Relaxed structures from a DFT study of the reaction O-Mo(NMe2)3* + H2O → O-Mo(NMe2)2(OH)* + HNMe2 (co-reactant's ligand exchange; following O-H* + Mo(NMe2)4 → O-Mo(NMe2)3* + HNMe2; the grafted Mo is bonded to one O of the surface) on α-cristobalite SiO2(101) with 4.9 single silanols per nm²

They can include metastable forms and reference structures, such as a clean host or a free molecule. Learned potentials proposed many of the starting structures, and made any amorphous part.

A slab (C6H35MoN3O65Si32), relaxed in r2SCAN+rVV10 with the first 40 atoms held:
142
Lattice="12.8567 0 0 -2.0524 12.6918 0 0 0 27.5" pbc="T T F"
H 7.08 2.814 6
H 3.353 5.987 6
H -0.375 9.16 6
H 8.755 12.333 6
H 1.73 0.184 6.474
H 10.859 3.357 6.474
H 7.132 6.53 6.474
H 3.405 9.703 6.474
O 5.86 1.102 7.332
O 2.133 4.275 7.332
O 11.262 7.448 7.332
O 7.535 10.621 7.332
Si 6.589 2.542 7.355
Si 2.862 5.715 7.355
Si -0.866 8.888 7.355
Si 8.264 12.061 7.355
Si 2.254 0.294 7.843
O 9.266 0.518 7.774
Si 11.383 3.467 7.843
O 5.539 3.691 7.774
Si 7.656 6.64 7.843
O 1.812 6.864 7.774
Si 3.929 9.813 7.843
O 10.942 10.037 7.774
O 0 2.816 7.898
O 9.129 5.989 7.898
O 5.402 9.162 7.898
O 1.675 12.335 7.898
Si 5.232 0.017 8.345
O 2.383 1.84 8.29
Si 1.505 3.19 8.345
O 11.512 5.013 8.29
Si 10.634 6.363 8.345
O 7.785 8.186 8.29
Si 6.907 9.536 8.345
O 4.058 11.358 8.29
O 7.806 2.577 8.414
O 4.078 5.75 8.414
O 0.351 8.923 8.414
O 9.48 12.096 8.414
Si 1.643 8.062 8.849
Si 10.782 11.24 8.846
Si 9.108 1.721 8.855
O 10.409 2.677 8.864
Si 5.375 4.892 8.864
O 6.681 5.845 8.863
O 2.953 9.012 8.866
O -0.774 12.196 8.864
O 5.238 0.663 9.828
O 1.531 3.868 9.8
O 10.675 7.007 9.821
O 6.941 10.117 9.851
O 1.372 7.477 10.327
O 10.592 10.67 10.344
O 8.95 1.162 10.367
O 5.188 4.344 10.377
O 0.149 2.142 11.199
Si 0.889 3.585 11.242
O 9.218 5.331 11.215
O 1.825 11.632 11.236
Si 4.617 0.379 11.293
Si 10.011 6.741 11.257
Si 6.302 9.887 11.313
O 5.511 8.484 11.373
O -0.172 4.748 11.605
O 8.992 7.947 11.599
O 5.31 11.129 11.604
O 3.581 1.547 11.707
Si 1.921 7.637 11.839
Si 9.448 1.378 11.896
Si 5.655 4.523 11.923
O 3.383 6.973 11.923
Si -1.733 10.87 11.859
O 10.927 0.787 12.148
O 7.145 3.932 12.133
O -0.275 10.226 12.068
O 2.076 9.19 12.247
O 9.528 2.941 12.292
O 2.072 3.631 12.331
O -1.62 12.428 12.263
O 5.819 0.403 12.381
Si 12.486 1.134 12.363
Si 8.686 4.316 12.369
O 5.745 6.072 12.373
O 11.162 6.753 12.392
Si 4.852 7.426 12.428
O 7.482 9.92 12.432
Si 1.278 10.591 12.361
Si -0.381 5.876 12.748
Si 8.827 9.075 12.742
Si 5.104 12.265 12.735
Si 3.335 2.728 12.795
O 0.897 6.861 12.832
O 10.076 10.092 12.82
O 8.417 0.572 12.85
O 4.647 3.675 12.867
O -0.106 1.846 13.807
O 8.905 5.044 13.817
O 1.545 11.267 13.787
O 4.7 8.052 13.894
H 0.833 1.908 14.063
O 2.823 2.156 14.216
H 9.812 5.016 14.154
O -0.734 5.157 14.168
H 8.655 7.39 14.208
O 8.684 8.356 14.204
H 4.243 10.866 14.193
O 4.944 11.532 14.193
H -0.401 4.26 14.293
H 5.4 8.468 14.457
H 3.21 1.451 14.805
H -1.404 9.109 14.967
H 10.503 11.332 14.955
H 6.253 10.261 15.083
H 7.275 9.102 15.175
O 6.384 9.375 15.454
H 5.623 0.165 15.628
Mo 1.277 11.376 15.701
H -1.45 12.676 15.677
C -1.721 11.629 15.798
H 5.266 1.863 15.925
H 0.052 8.778 15.932
C -0.856 9.38 15.876
N -0.524 10.806 15.875
N 3.635 0.543 16.253
C 5.069 0.845 16.286
H 3.98 10.326 16.283
H 11.364 9.131 16.734
H 10.539 11.522 16.714
H 3.015 2.396 17.047
H 3.527 8.8 17.04
C 3.44 9.89 17.123
N 2.05 10.311 17.114
H 1.844 1.073 17.205
C 2.904 1.322 17.242
H 5.479 0.753 17.299
H 3.947 10.2 18.046
H 3.276 1.124 18.256
C 1.364 9.895 18.331
H 0.324 10.215 18.315
H 1.396 8.802 18.436
H 1.846 10.322 19.219

A slab (C6H33MoN3O64Si32), relaxed in r2SCAN+rVV10 with the first 40 atoms held:
139
Lattice="12.8567 0 0 -2.0524 12.6918 0 0 0 27.5" pbc="T T F"
H 7.08 2.814 6
H 3.353 5.987 6
H -0.375 9.16 6
H 8.755 12.333 6
H 1.73 0.184 6.474
H 10.859 3.357 6.474
H 7.132 6.53 6.474
H 3.405 9.703 6.474
O 5.86 1.102 7.332
O 2.133 4.275 7.332
O 11.262 7.448 7.332
O 7.535 10.621 7.332
Si 6.589 2.542 7.355
Si 2.862 5.715 7.355
Si -0.866 8.888 7.355
Si 8.264 12.061 7.355
Si 2.254 0.294 7.843
O 9.266 0.518 7.774
Si 11.383 3.467 7.843
O 5.539 3.691 7.774
Si 7.656 6.64 7.843
O 1.812 6.864 7.774
Si 3.929 9.813 7.843
O 10.942 10.037 7.774
O 0 2.816 7.898
O 9.129 5.989 7.898
O 5.402 9.162 7.898
O 1.675 12.335 7.898
Si 5.232 0.017 8.345
O 2.383 1.84 8.29
Si 1.505 3.19 8.345
O 11.512 5.013 8.29
Si 10.634 6.363 8.345
O 7.785 8.186 8.29
Si 6.907 9.536 8.345
O 4.058 11.358 8.29
O 7.806 2.577 8.414
O 4.078 5.75 8.414
O 0.351 8.923 8.414
O 9.48 12.096 8.414
Si 10.776 11.239 8.849
Si 9.109 1.72 8.853
O 10.408 2.678 8.864
Si 5.376 4.891 8.859
O 6.681 5.845 8.864
Si 1.649 8.064 8.854
O 2.954 9.017 8.864
O -0.774 12.189 8.865
O 5.234 0.645 9.839
O 1.523 3.858 9.805
O 10.667 7.003 9.824
O 6.951 10.162 9.827
O 10.537 10.67 10.341
O 8.946 1.153 10.358
O 5.183 4.335 10.368
O 1.447 7.491 10.352
O 0.134 2.133 11.211
Si 0.873 3.576 11.246
O 9.202 5.329 11.219
O 5.486 8.487 11.231
O 1.762 11.653 11.244
Si 4.601 0.377 11.305
Si 9.991 6.743 11.258
Si 6.272 9.905 11.26
O -0.182 4.75 11.598
O 8.969 7.945 11.595
O 5.259 11.118 11.574
O 3.59 1.575 11.703
Si 9.418 1.365 11.894
Si 5.652 4.522 11.91
Si 1.915 7.686 11.891
Si 11.056 10.848 11.863
O -0.341 10.194 12.022
O 7.133 3.928 12.141
O 3.394 7.082 12.119
O 10.899 0.78 12.159
O 9.512 2.93 12.283
O 2.054 3.635 12.337
O 5.761 6.086 12.316
O 2.023 9.239 12.305
O -1.667 12.404 12.277
O 5.783 0.371 12.413
Si 12.459 1.122 12.371
Si 8.679 4.306 12.37
O 11.142 6.749 12.397
Si 4.932 7.47 12.373
O 7.422 9.917 12.399
Si 1.185 10.624 12.364
Si -0.396 5.876 12.743
Si 8.748 9.061 12.747
Si 5.074 12.225 12.746
O 8.367 0.568 12.824
Si 3.328 2.743 12.798
O 0.875 6.872 12.832
O 10.014 10.066 12.833
O 4.627 3.715 12.868
O -0.126 1.839 13.813
O 8.905 5.022 13.823
O 5.116 8.202 13.826
O 1.334 11.335 13.786
H 0.813 1.892 14.069
H 4.861 10.501 14.121
O 2.831 2.172 14.222
H 9.812 4.978 14.158
O -0.736 5.15 14.163
H 8.704 7.4 14.241
H 6.016 8.197 14.179
O 8.446 8.327 14.171
O 4.943 11.461 14.175
H -0.406 4.251 14.279
H 3.218 1.463 14.806
H 11.244 9.254 15.039
H 10.381 11.518 15.053
H 5.586 0.011 15.57
Mo 1.16 11.408 15.702
H 0.513 0.117 15.827
H 5.359 1.74 15.824
C -1.031 9.497 15.935
N -0.658 10.913 15.946
C -1.834 11.765 15.907
H -0.14 8.867 15.956
H 3.79 10.154 16.087
N 3.652 0.546 16.246
C 5.104 0.749 16.222
H 11.208 9.253 16.809
H 10.423 11.634 16.819
H 3.18 2.443 17.038
H 3.332 8.7 16.987
C 3.309 9.798 16.998
N 1.945 10.288 17.068
H 5.541 0.657 17.224
H 1.933 1.2 17.248
C 3.007 1.381 17.249
H 3.903 10.136 17.859
H 3.398 1.168 18.253
C 1.308 9.915 18.324
H 1.28 8.823 18.435
H 0.289 10.296 18.364
H 1.863 10.316 19.182

A slab (C6H33MoN3O64Si32), relaxed in r2SCAN+rVV10 with the first 40 atoms held:
139
Lattice="12.8567 0 0 -2.0524 12.6918 0 0 0 27.5" pbc="T T F"
H 7.08 2.814 6
H 3.353 5.987 6
H -0.375 9.16 6
H 8.755 12.333 6
H 1.73 0.184 6.474
H 10.859 3.357 6.474
H 7.132 6.53 6.474
H 3.405 9.703 6.474
O 5.86 1.102 7.332
O 2.133 4.275 7.332
O 11.262 7.448 7.332
O 7.535 10.621 7.332
Si 6.589 2.542 7.355
Si 2.862 5.715 7.355
Si -0.866 8.888 7.355
Si 8.264 12.061 7.355
Si 2.254 0.294 7.843
O 9.266 0.518 7.774
Si 11.383 3.467 7.843
O 5.539 3.691 7.774
Si 7.656 6.64 7.843
O 1.812 6.864 7.774
Si 3.929 9.813 7.843
O 10.942 10.037 7.774
O 0 2.816 7.898
O 9.129 5.989 7.898
O 5.402 9.162 7.898
O 1.675 12.335 7.898
Si 5.232 0.017 8.345
O 2.383 1.84 8.29
Si 1.505 3.19 8.345
O 11.512 5.013 8.29
Si 10.634 6.363 8.345
O 7.785 8.186 8.29
Si 6.907 9.536 8.345
O 4.058 11.358 8.29
O 7.806 2.577 8.414
O 4.078 5.75 8.414
O 0.351 8.923 8.414
O 9.48 12.096 8.414
Si 10.775 11.238 8.849
Si 9.107 1.719 8.854
O 10.408 2.676 8.863
Si 5.377 4.89 8.851
O 6.679 5.847 8.865
Si 1.651 8.066 8.855
O 2.954 9.02 8.864
O -0.775 12.189 8.866
O 5.272 0.654 9.825
O 1.529 3.829 9.825
O 10.672 7.005 9.823
O 6.903 10.177 9.828
O 5.184 4.294 10.34
O 10.527 10.667 10.339
O 8.935 1.154 10.358
O 1.468 7.499 10.359
O 0.107 2.138 11.244
O 9.214 5.326 11.213
O 1.761 11.661 11.194
Si 4.604 0.382 11.266
Si 0.876 3.563 11.27
Si 9.997 6.743 11.257
O 5.483 8.515 11.269
Si 6.261 9.939 11.289
O 3.579 1.589 11.599
O -0.149 4.763 11.62
O 8.973 7.942 11.596
O 5.251 11.136 11.668
Si 9.408 1.362 11.894
Si 5.668 4.504 11.871
Si 1.935 7.709 11.897
Si 11.053 10.839 11.858
O -0.334 10.196 11.991
O 10.881 0.75 12.146
O 7.147 3.906 12.111
O 5.776 6.072 12.228
O 3.405 7.098 12.158
O 9.535 2.93 12.275
O 2.029 9.267 12.305
Si 1.183 10.652 12.329
O -1.666 12.396 12.27
O 5.746 0.394 12.408
Si 12.434 1.098 12.379
O 2.043 3.588 12.39
Si 8.687 4.298 12.357
O 11.151 6.753 12.394
Si 4.961 7.456 12.383
O 7.449 9.94 12.387
Si 3.361 2.714 12.74
Si 8.754 9.063 12.746
O 8.352 0.599 12.84
O 4.632 3.711 12.829
Si -0.38 5.898 12.751
O 0.881 6.907 12.839
O 10.036 10.048 12.84
Si 5.04 12.275 12.813
O 1.332 11.402 13.74
O -0.175 1.778 13.844
O 8.891 5.018 13.812
O 5.182 8.072 13.869
H 0.745 1.761 14.145
H 6.09 8.263 14.139
O 3.009 2.008 14.164
H 9.788 4.97 14.169
O -0.711 5.189 14.183
H 8.665 7.393 14.231
O 8.431 8.327 14.164
H 3.366 1.128 14.347
H -0.373 4.296 14.313
O 4.912 11.657 14.3
H 4.149 11.107 14.522
H -0.917 8.967 14.811
H 1.537 8.475 14.936
H 3.25 8.076 15.041
C 2.41 8.486 15.606
Mo 1.15 10.906 15.62
C -1.153 9.025 15.876
H 10.642 9.291 15.961
N 2.687 9.849 16.062
H -1.106 12.674 16.237
H 1.735 1.574 16.323
H -1.02 8.029 16.322
H 2.178 7.825 16.451
N -0.315 10.02 16.522
N 0.989 12.607 16.489
H 4.09 1.743 16.645
H 4.69 9.547 16.614
C 1.744 0.551 16.716
H 5.085 0.278 16.773
C 4.124 0.719 17.037
C 3.75 9.916 17.041
H 3.897 10.946 17.362
H 1.528 0.609 17.791
H 3.519 9.299 17.921
C -0.58 10.106 17.95
H 4.05 0.779 18.132
H -1.623 10.393 18.138
H -0.41 9.142 18.447
H 0.071 10.848 18.415

A slab (C4H28MoN2O65Si32), relaxed in r2SCAN+rVV10 with the first 40 atoms held:
132
Lattice="12.8567 0 0 -2.0524 12.6918 0 0 0 27.5" pbc="T T F"
H 7.08 2.814 6
H 3.353 5.987 6
H -0.375 9.16 6
H 8.755 12.333 6
H 1.73 0.184 6.474
H 10.859 3.357 6.474
H 7.132 6.53 6.474
H 3.405 9.703 6.474
O 5.86 1.102 7.332
O 2.133 4.275 7.332
O 11.262 7.448 7.332
O 7.535 10.621 7.332
Si 6.589 2.542 7.355
Si 2.862 5.715 7.355
Si -0.866 8.888 7.355
Si 8.264 12.061 7.355
Si 2.254 0.294 7.843
O 9.266 0.518 7.774
Si 11.383 3.467 7.843
O 5.539 3.691 7.774
Si 7.656 6.64 7.843
O 1.812 6.864 7.774
Si 3.929 9.813 7.843
O 10.942 10.037 7.774
O 0 2.816 7.898
O 9.129 5.989 7.898
O 5.402 9.162 7.898
O 1.675 12.335 7.898
Si 5.232 0.017 8.345
O 2.383 1.84 8.29
Si 1.505 3.19 8.345
O 11.512 5.013 8.29
Si 10.634 6.363 8.345
O 7.785 8.186 8.29
Si 6.907 9.536 8.345
O 4.058 11.358 8.29
O 7.806 2.577 8.414
O 4.078 5.75 8.414
O 0.351 8.923 8.414
O 9.48 12.096 8.414
Si 9.103 1.72 8.849
O 10.409 2.672 8.865
Si 5.379 4.893 8.851
O 6.681 5.848 8.864
Si 1.649 8.065 8.858
O 2.955 9.015 8.864
Si 10.776 11.241 8.852
O -0.772 12.188 8.866
O 5.269 0.643 9.833
O 1.549 3.803 9.835
O 10.677 7 9.825
O 6.932 10.157 9.833
O 8.883 1.151 10.341
O 5.194 4.318 10.35
O 1.441 7.511 10.364
O 10.532 10.707 10.356
O 0.131 2.08 11.233
O 9.253 5.278 11.199
O 5.503 8.462 11.248
O 1.81 11.599 11.191
Si 4.633 0.331 11.282
Si 0.896 3.506 11.275
Si 10.019 6.704 11.261
Si 6.281 9.884 11.28
O -0.137 4.7 11.615
O 8.98 7.885 11.619
O 5.263 11.081 11.638
O 3.601 1.521 11.655
Si 9.408 1.324 11.861
Si 5.688 4.502 11.881
Si 1.917 7.677 11.906
Si 11.051 10.84 11.881
O 10.878 0.681 12.01
O -0.331 10.208 11.996
O 7.169 3.904 12.103
O 3.397 7.066 12.1
O 9.548 2.882 12.275
O 5.772 6.059 12.3
Si 1.195 10.625 12.342
O 5.789 0.343 12.41
Si 12.397 1.084 12.378
O 2.058 3.521 12.405
Si 8.717 4.262 12.35
O 11.175 6.702 12.392
Si 4.937 7.44 12.378
O 2.009 9.225 12.36
O 7.451 9.881 12.397
O -1.686 12.377 12.392
O 8.378 0.552 12.832
Si 3.395 2.68 12.757
O 4.662 3.677 12.821
Si -0.367 5.828 12.754
O 0.894 6.837 12.843
Si 8.765 9.015 12.759
O 10.037 10.011 12.833
Si 5.082 12.213 12.789
O 1.344 11.41 13.73
O 12.518 1.862 13.793
O 8.928 4.982 13.803
O 5.08 8.129 13.847
O 3.189 1.96 14.212
H -0.478 4.138 14.2
H 9.829 4.941 14.152
O -0.695 5.08 14.165
H 5.977 8.247 14.183
O 8.47 8.296 14.19
H 8.684 7.358 14.251
H 4.51 10.707 14.32
O 4.984 11.541 14.257
H 0.232 1.47 14.506
H 2.436 2.239 14.754
H 5.302 1.173 15.074
H -1.354 9.488 15.187
Mo 0.713 12.332 15.289
H 10.931 11.155 15.358
O 1.295 0.954 15.656
C -1.365 10.36 15.854
C 5.279 0.993 16.144
H 0.743 8.841 16.173
N -0.008 10.804 16.16
H 6.224 0.515 16.426
N 4.164 0.117 16.497
H 0.793 0.777 16.459
H 5.209 1.955 16.667
C 0.745 9.738 16.806
H 10.955 10.071 16.766
H 1.778 10.042 16.962
H 0.301 9.461 17.772
C 2.177 12.467 17.914
H 3.08 11.885 18.14
H 1.302 11.896 18.216
H 4.272 0.689 18.52

A slab (C4H28MoN2O65Si32), relaxed in r2SCAN+rVV10 with the first 40 atoms held:
132
Lattice="12.8567 0 0 -2.0524 12.6918 0 0 0 27.5" pbc="T T F"
H 7.08 2.814 6
H 3.353 5.987 6
H -0.375 9.16 6
H 8.755 12.333 6
H 1.73 0.184 6.474
H 10.859 3.357 6.474
H 7.132 6.53 6.474
H 3.405 9.703 6.474
O 5.86 1.102 7.332
O 2.133 4.275 7.332
O 11.262 7.448 7.332
O 7.535 10.621 7.332
Si 6.589 2.542 7.355
Si 2.862 5.715 7.355
Si -0.866 8.888 7.355
Si 8.264 12.061 7.355
Si 2.254 0.294 7.843
O 9.266 0.518 7.774
Si 11.383 3.467 7.843
O 5.539 3.691 7.774
Si 7.656 6.64 7.843
O 1.812 6.864 7.774
Si 3.929 9.813 7.843
O 10.942 10.037 7.774
O 0 2.816 7.898
O 9.129 5.989 7.898
O 5.402 9.162 7.898
O 1.675 12.335 7.898
Si 5.232 0.017 8.345
O 2.383 1.84 8.29
Si 1.505 3.19 8.345
O 11.512 5.013 8.29
Si 10.634 6.363 8.345
O 7.785 8.186 8.29
Si 6.907 9.536 8.345
O 4.058 11.358 8.29
O 7.806 2.577 8.414
O 4.078 5.75 8.414
O 0.351 8.923 8.414
O 9.48 12.096 8.414
Si 5.38 4.894 8.849
Si 9.105 1.719 8.854
O 10.407 2.674 8.865
O 6.68 5.851 8.862
Si 1.65 8.062 8.851
O 2.951 9.02 8.863
Si 10.781 11.238 8.855
O -0.776 12.196 8.863
O 5.211 0.671 9.82
O 1.529 3.825 9.827
O 10.659 7.011 9.821
O 6.919 10.195 9.82
O 5.211 4.32 10.349
O 1.466 7.437 10.328
O 8.917 1.147 10.357
O 10.593 10.667 10.355
O 0.071 2.168 11.247
O 9.207 5.353 11.24
O 5.449 8.554 11.231
Si 4.55 0.467 11.279
Si 0.854 3.588 11.268
Si 9.991 6.772 11.262
Si 6.254 9.956 11.264
O 1.725 11.743 11.304
O 3.564 1.692 11.642
O -0.172 4.797 11.585
O 8.97 7.978 11.593
O 5.239 11.163 11.626
Si 9.401 1.365 11.889
Si 5.685 4.567 11.877
Si 1.942 7.685 11.857
Si 11.093 10.863 11.888
O 10.866 0.746 12.141
O 3.415 7.073 12.127
O -0.299 10.247 12.12
O 7.146 3.942 12.158
O 5.824 6.14 12.216
O 2.07 9.254 12.156
O 9.519 2.931 12.26
O -1.666 12.432 12.272
O 5.765 0.529 12.353
Si 12.416 1.12 12.38
O 1.992 3.622 12.415
Si 8.696 4.314 12.381
O 11.149 6.792 12.391
Si 4.951 7.49 12.355
O 7.422 9.968 12.384
Si 1.258 10.633 12.412
Si -0.384 5.923 12.733
Si 8.745 9.104 12.737
Si 4.994 12.326 12.719
O 8.343 0.591 12.85
Si 3.351 2.822 12.794
O 4.615 3.834 12.834
O 0.891 6.912 12.821
O 10.023 10.088 12.834
O -0.228 1.804 13.846
O 8.94 4.992 13.845
O 5.179 8.164 13.826
O 1.549 11.168 13.87
H 6.096 8.152 14.136
H 0.665 1.742 14.213
H 9.856 4.97 14.158
O -0.736 5.2 14.152
O 8.383 8.381 14.155
O 4.6 11.647 14.169
O 3.076 2.19 14.252
H -0.338 4.338 14.315
H 8.756 7.506 14.31
H 4.9 10.741 14.31
H 3.839 1.893 14.799
H -0.397 12.404 14.785
H 6.013 1.21 15.469
Mo 2.419 11.884 15.484
O 5.088 1.024 15.663
C -0.472 12.449 15.87
H 1.262 0.763 16.173
H 4.791 9.137 16.181
H -1.251 11.747 16.198
H 5.14 10.878 16.407
N 3.096 10.378 16.474
N 0.81 12.113 16.469
H 2.454 8.373 16.563
C 4.495 10.053 16.708
H 1.192 9.575 16.88
C 2.241 9.337 17.042
H 4.663 9.882 17.779
C 0.722 12.096 17.923
H 2.421 9.22 18.119
H 2.537 0.405 18.304
H -0.07 11.416 18.265
H 1.671 11.781 18.355

A slab (C4H28MoN2O65Si32), relaxed in r2SCAN+rVV10 with the first 40 atoms held:
132
Lattice="12.8567 0 0 -2.0524 12.6918 0 0 0 27.5" pbc="T T F"
H 7.08 2.814 6
H 3.353 5.987 6
H -0.375 9.16 6
H 8.755 12.333 6
H 1.73 0.184 6.474
H 10.859 3.357 6.474
H 7.132 6.53 6.474
H 3.405 9.703 6.474
O 5.86 1.102 7.332
O 2.133 4.275 7.332
O 11.262 7.448 7.332
O 7.535 10.621 7.332
Si 6.589 2.542 7.355
Si 2.862 5.715 7.355
Si -0.866 8.888 7.355
Si 8.264 12.061 7.355
Si 2.254 0.294 7.843
O 9.266 0.518 7.774
Si 11.383 3.467 7.843
O 5.539 3.691 7.774
Si 7.656 6.64 7.843
O 1.812 6.864 7.774
Si 3.929 9.813 7.843
O 10.942 10.037 7.774
O 0 2.816 7.898
O 9.129 5.989 7.898
O 5.402 9.162 7.898
O 1.675 12.335 7.898
Si 5.232 0.017 8.345
O 2.383 1.84 8.29
Si 1.505 3.19 8.345
O 11.512 5.013 8.29
Si 10.634 6.363 8.345
O 7.785 8.186 8.29
Si 6.907 9.536 8.345
O 4.058 11.358 8.29
O 7.806 2.577 8.414
O 4.078 5.75 8.414
O 0.351 8.923 8.414
O 9.48 12.096 8.414
Si 9.101 1.719 8.847
Si 5.381 4.895 8.845
O 10.409 2.669 8.866
O 6.682 5.85 8.864
Si 1.648 8.067 8.863
O 2.956 9.014 8.863
Si 10.776 11.242 8.853
O -0.772 12.188 8.865
O 5.272 0.627 9.839
O 10.678 7.003 9.823
O 6.935 10.165 9.828
O 1.56 3.771 9.854
O 8.849 1.148 10.332
O 5.205 4.318 10.342
O 1.445 7.527 10.376
O 10.525 10.712 10.357
O 0.123 2.045 11.238
O 9.279 5.254 11.188
O 5.487 8.47 11.221
O 1.816 11.579 11.215
Si 4.634 0.31 11.286
Si 0.906 3.459 11.294
Si 10.028 6.689 11.259
Si 6.276 9.885 11.269
O 3.598 1.509 11.637
O -0.109 4.667 11.638
O 8.973 7.851 11.626
O 5.258 11.081 11.63
Si 9.396 1.304 11.844
O 10.856 0.634 11.944
Si 5.712 4.524 11.863
Si 1.913 7.685 11.923
Si 11.04 10.827 11.885
O -0.341 10.2 11.987
O 7.183 3.913 12.101
O 3.399 7.078 12.111
O 9.555 2.858 12.266
Si 8.74 4.247 12.344
O 5.787 6.078 12.28
O 5.788 0.344 12.419
Si 12.354 1.056 12.373
O 11.192 6.683 12.381
Si 4.941 7.454 12.366
O 1.988 9.224 12.407
O 7.441 9.863 12.389
Si 1.173 10.629 12.38
O -1.711 12.359 12.423
O 2.051 3.427 12.451
Si 3.445 2.667 12.743
O 8.372 0.546 12.832
O 4.674 3.709 12.799
Si -0.356 5.807 12.76
O 0.903 6.817 12.849
Si 8.75 8.993 12.753
O 10.025 9.981 12.82
Si 5.079 12.204 12.787
O 12.385 1.84 13.785
O 8.954 4.963 13.797
O 5.111 8.148 13.829
O 1.276 11.435 13.753
H 9.856 4.926 14.146
O 3.406 1.976 14.243
H -0.516 4.119 14.203
O -0.703 5.069 14.172
H 6.014 8.241 14.16
O 8.435 8.284 14.186
H 8.684 7.356 14.271
H 4.568 10.657 14.305
O 4.978 11.526 14.252
H 0.071 1.454 14.528
H 4.178 2.196 14.775
H 10.662 11.402 15.234
H 5.403 0.718 15.265
H 11.038 9.666 15.261
Mo 0.524 12.411 15.263
H 1.615 1.973 15.515
O 1.221 1.097 15.629
C 11.13 10.607 15.817
N -0.335 10.933 16.089
H 0.291 8.93 16.232
C 5.175 0.737 16.331
N 3.907 0.071 16.595
H 5.186 1.771 16.714
H 5.997 0.209 16.826
C 0.322 9.858 16.818
H 10.57 10.498 16.754
H 1.364 10.107 17.007
H -0.18 9.661 17.774
C 1.679 12.555 18.029
H 0.707 12.113 18.232
H 2.465 11.905 18.438
H 3.789 0.822 18.56

A slab (C4H28MoN2O65Si32), relaxed in r2SCAN+rVV10 with the first 40 atoms held:
132
Lattice="12.8567 0 0 -2.0524 12.6918 0 0 0 27.5" pbc="T T F"
H 7.08 2.814 6
H 3.353 5.987 6
H -0.375 9.16 6
H 8.755 12.333 6
H 1.73 0.184 6.474
H 10.859 3.357 6.474
H 7.132 6.53 6.474
H 3.405 9.703 6.474
O 5.86 1.102 7.332
O 2.133 4.275 7.332
O 11.262 7.448 7.332
O 7.535 10.621 7.332
Si 6.589 2.542 7.355
Si 2.862 5.715 7.355
Si -0.866 8.888 7.355
Si 8.264 12.061 7.355
Si 2.254 0.294 7.843
O 9.266 0.518 7.774
Si 11.383 3.467 7.843
O 5.539 3.691 7.774
Si 7.656 6.64 7.843
O 1.812 6.864 7.774
Si 3.929 9.813 7.843
O 10.942 10.037 7.774
O 0 2.816 7.898
O 9.129 5.989 7.898
O 5.402 9.162 7.898
O 1.675 12.335 7.898
Si 5.232 0.017 8.345
O 2.383 1.84 8.29
Si 1.505 3.19 8.345
O 11.512 5.013 8.29
Si 10.634 6.363 8.345
O 7.785 8.186 8.29
Si 6.907 9.536 8.345
O 4.058 11.358 8.29
O 7.806 2.577 8.414
O 4.078 5.75 8.414
O 0.351 8.923 8.414
O 9.48 12.096 8.414
Si 9.103 1.72 8.849
O 10.409 2.671 8.865
Si 5.379 4.893 8.851
O 6.681 5.848 8.864
Si 1.649 8.065 8.858
O 2.955 9.015 8.864
Si 10.776 11.241 8.852
O -0.772 12.188 8.866
O 5.267 0.642 9.833
O 1.55 3.805 9.834
O 10.677 7 9.825
O 6.93 10.157 9.833
O 8.882 1.151 10.341
O 5.194 4.317 10.35
O 1.441 7.511 10.364
O 10.533 10.707 10.357
O 0.135 2.078 11.228
O 9.253 5.278 11.199
O 1.811 11.598 11.198
Si 4.633 0.331 11.284
Si 0.896 3.507 11.274
Si 10.019 6.704 11.261
O 5.502 8.463 11.251
Si 6.281 9.885 11.282
O -0.139 4.698 11.614
O 8.981 7.885 11.618
O 5.264 11.083 11.641
O 3.6 1.519 11.658
Si 9.41 1.325 11.86
Si 5.689 4.502 11.88
Si 1.918 7.674 11.905
Si 11.051 10.841 11.882
O 10.88 0.683 12.006
O -0.33 10.208 11.999
O 7.169 3.902 12.103
O 3.397 7.062 12.099
O 9.549 2.883 12.275
Si 8.717 4.262 12.349
O 5.773 6.058 12.298
Si 1.196 10.622 12.347
O 5.791 0.345 12.41
Si 12.399 1.085 12.374
O 2.059 3.523 12.403
O 11.175 6.701 12.392
Si 4.937 7.438 12.379
O 2.01 9.222 12.361
O 7.451 9.881 12.398
O -1.685 12.378 12.393
O 8.382 0.552 12.832
Si 3.395 2.681 12.757
O 4.663 3.677 12.821
Si -0.368 5.826 12.753
O 0.894 6.834 12.842
Si 8.765 9.015 12.759
O 10.037 10.012 12.833
Si 5.085 12.216 12.79
O 1.347 11.399 13.74
O 12.521 1.867 13.788
O 8.927 4.982 13.802
O 5.078 8.123 13.849
O 3.185 1.962 14.212
H -0.481 4.136 14.199
H 9.828 4.943 14.152
O -0.695 5.079 14.165
H 8.68 7.356 14.249
H 5.974 8.255 14.182
O 8.473 8.296 14.191
H 4.478 10.738 14.339
O 4.989 11.55 14.262
H 0.237 1.474 14.499
H 2.435 2.25 14.752
H 5.296 1.162 15.078
H -1.363 9.468 15.223
H 10.921 11.138 15.35
Mo 0.705 12.327 15.292
O 1.282 0.943 15.647
C -1.377 10.356 15.868
C 5.263 0.997 16.15
H 0.73 8.842 16.227
N -0.022 10.806 16.171
H 6.206 0.527 16.448
H 0.755 0.742 16.429
N 4.148 0.122 16.506
H 5.185 1.967 16.659
C 0.726 9.751 16.843
H 10.936 10.089 16.783
H 1.757 10.057 17.004
H 0.271 9.492 17.808
C 2.147 12.493 17.929
H 1.273 11.921 18.229
H 3.053 11.923 18.176
H 4.226 0.727 18.518
